Relaxed structures: Pbam Ti9Se2(010) on Im-3m W(110)

3 cells of Ti9Se2(010) on 10 of W(110), with [10-1] along [1-12]; the film is strained by +2.4% and −2.5% in the plane and +0.2% along its normal. The learned potential PET-MAD placed the film on the substrate, for up to three pairs of terminations. DFT then relaxed up to 6 Å on each side of the interface, with the rest of the substrate held and the rest of the film rigid, and the same atoms of each slab alone.

The interface (12 Se, 54 Ti and 60 W atoms), relaxed in r2SCAN+rVV10:
126
Lattice="0 7.7376 0 -9.1188 2.5792 0 0 0 40.32" pbc="T T F"
W -4.559 1.292 6.738
W -1.823 1.292 6.738
W -8.206 3.872 6.738
W -5.47 3.872 6.738
W -2.735 3.872 6.738
W 0.001 3.872 6.738
W -6.382 6.451 6.738
W -3.647 6.451 6.738
W -0.911 6.451 6.738
W -7.294 9.03 6.738
W -9.118 2.58 8.889
W -6.382 2.58 8.889
W -3.646 2.58 8.889
W -0.911 2.58 8.889
W -7.294 5.16 8.889
W -4.558 5.16 8.889
W -1.822 5.16 8.889
W -8.206 7.739 8.889
W -5.47 7.739 8.889
W -2.734 7.739 8.889
W -4.559 1.29 11.117
W -1.824 1.29 11.117
W -8.207 3.869 11.117
W -5.471 3.869 11.117
W -2.736 3.869 11.117
W 0 3.869 11.117
W -6.383 6.448 11.117
W -3.647 6.448 11.117
W -0.912 6.448 11.117
W -7.295 9.027 11.117
W -9.117 2.585 13.347
W -0.909 2.576 13.345
W -1.823 5.161 13.349
W -8.204 7.743 13.347
W -5.471 7.743 13.349
W -2.743 7.74 13.349
W -6.379 2.586 13.353
W -3.643 2.584 13.352
W -7.29 5.159 13.352
W -4.56 5.157 13.357
W -4.565 1.31 15.589
W -1.82 1.283 15.578
W -8.174 3.869 15.624
W -5.46 3.884 15.613
W -2.738 3.873 15.586
W 0 3.858 15.557
W -6.378 6.443 15.579
W -3.65 6.455 15.576
W -0.924 6.478 15.569
W -7.294 9.047 15.555
W -8.255 7.768 17.629
W -0.9 2.608 17.708
W -5.528 7.747 17.741
W -3.627 2.597 17.843
W -4.502 5.201 17.816
W -1.815 5.176 17.797
W -2.711 7.747 17.761
W -6.361 2.617 17.897
W -7.266 5.141 17.889
W -9.094 10.293 17.865
Se -8.825 5.323 20.043
Se -2.586 0.942 20.144
Ti -5.033 1.521 20.122
Ti -2.199 3.633 20.083
Se -5.502 6.704 20.096
Ti -7.843 7.844 20.105
Ti -1.255 6.427 20.22
Ti -4.86 4.233 20.345
Ti -7.502 2.914 20.376
Ti -0.685 1.084 21.773
Ti -6.904 5.322 21.799
Ti -3.658 6.974 21.788
Ti -0.299 3.97 22.348
Ti -3.302 2.174 22.392
Ti -6.302 8.162 22.398
Ti -8.688 9.061 22.64
Ti -5.695 3.019 22.701
Ti -2.643 4.731 22.721
Ti -7.937 3.655 23.831
Ti -4.904 5.389 23.808
Ti -1.811 7.119 23.82
Ti -1.338 2.217 24.188
Ti -7.443 6.504 24.189
Ti -4.359 8.194 24.18
Ti -3.768 3.127 25.092
Ti -0.729 4.847 25.092
Ti -6.808 9.146 25.092
Se -2.584 0.82 25.973
Se -8.663 5.119 25.973
Se -5.624 6.838 25.973
Ti -6.242 4.169 26.163
Ti -3.202 5.888 26.163
Ti -0.163 7.608 26.163
Ti -1.683 2.88 27.422
Ti -7.762 7.178 27.422
Ti -4.723 8.898 27.422
Se -7.143 2.11 27.612
Se -4.104 3.829 27.612
Se -1.064 5.549 27.612
Ti -8.326 4.419 28.494
Ti -5.287 6.139 28.494
Ti -2.247 7.858 28.494
Ti -5.9 3.489 29.39
Ti -2.861 5.208 29.39
Ti -8.94 9.507 29.39
Ti -3.386 2.4 29.77
Ti -0.346 4.119 29.77
Ti -6.425 8.418 29.77
Ti -1.052 1.61 30.723
Ti -7.131 5.909 30.723
Ti -4.091 7.628 30.723
Ti -7.795 3.364 31.391
Ti -4.756 5.084 31.391
Ti -1.716 6.803 31.391
Ti -5.258 2.257 31.812
Ti -2.218 3.977 31.812
Ti -8.297 8.275 31.812
Ti -2.886 1.341 32.745
Ti -8.966 5.64 32.745
Ti -5.926 7.36 32.745
Ti -0.405 0.276 33.418
Ti -6.484 4.575 33.418
Ti -3.444 6.294 33.418
Se -4.037 3.694 33.625
Se -0.998 5.414 33.625
Se -7.077 9.712 33.625

The strained slab of Pbam Ti9Se2(010) alone (12 Se and 54 Ti atoms), relaxed in r2SCAN+rVV10:
66
Lattice="0 7.7376 0 -9.1188 2.5792 0 0 0 26.88" pbc="T T F"
Se -2.536 0.758 6.519
Se -8.616 5.056 6.519
Se -5.576 6.775 6.518
Ti -4.974 1.629 6.795
Ti -1.935 3.349 6.794
Ti -8.014 7.647 6.794
Ti -7.447 2.679 7.496
Ti -4.407 4.399 7.495
Ti -1.367 6.119 7.495
Ti -0.726 1.045 8.396
Ti -6.806 5.344 8.395
Ti -3.766 7.063 8.395
Ti -3.28 2.201 8.825
Ti -0.241 3.92 8.824
Ti -6.32 8.219 8.823
Ti -5.66 3.054 9.533
Ti -2.621 4.775 9.531
Ti -8.7 9.072 9.533
Ti -7.974 3.795 10.436
Ti -4.935 5.514 10.435
Ti -1.895 7.234 10.436
Ti -1.385 2.318 10.808
Ti -7.465 6.618 10.808
Ti -4.425 8.337 10.808
Ti -3.799 3.234 11.741
Ti -0.76 4.954 11.741
Ti -6.839 9.252 11.741
Se -2.615 0.927 12.621
Se -8.694 5.226 12.621
Se -5.655 6.945 12.621
Ti -6.273 4.276 12.811
Ti -3.233 5.995 12.811
Ti -0.194 7.715 12.811
Ti -1.714 2.986 14.071
Ti -7.793 7.285 14.071
Ti -4.753 9.005 14.071
Se -7.174 2.217 14.261
Se -4.134 3.936 14.261
Se -1.095 5.656 14.261
Ti -8.357 4.526 15.143
Ti -5.317 6.246 15.143
Ti -2.278 7.965 15.143
Ti -5.931 3.596 16.039
Ti -2.892 5.315 16.039
Ti -8.971 9.614 16.039
Ti -3.417 2.507 16.419
Ti -0.377 4.226 16.419
Ti -6.456 8.525 16.419
Ti -1.083 1.717 17.372
Ti -7.162 6.016 17.372
Ti -4.122 7.735 17.372
Ti -7.826 3.471 18.039
Ti -4.787 5.191 18.039
Ti -1.747 6.91 18.039
Ti -5.289 2.364 18.461
Ti -2.249 4.084 18.461
Ti -8.328 8.383 18.461
Ti -2.917 1.448 19.393
Ti -8.996 5.747 19.393
Ti -5.957 7.467 19.393
Ti -0.436 0.383 20.066
Ti -6.515 4.682 20.066
Ti -3.475 6.401 20.066
Se -7.108 2.082 20.274
Se -4.068 3.801 20.274
Se -1.029 5.521 20.274
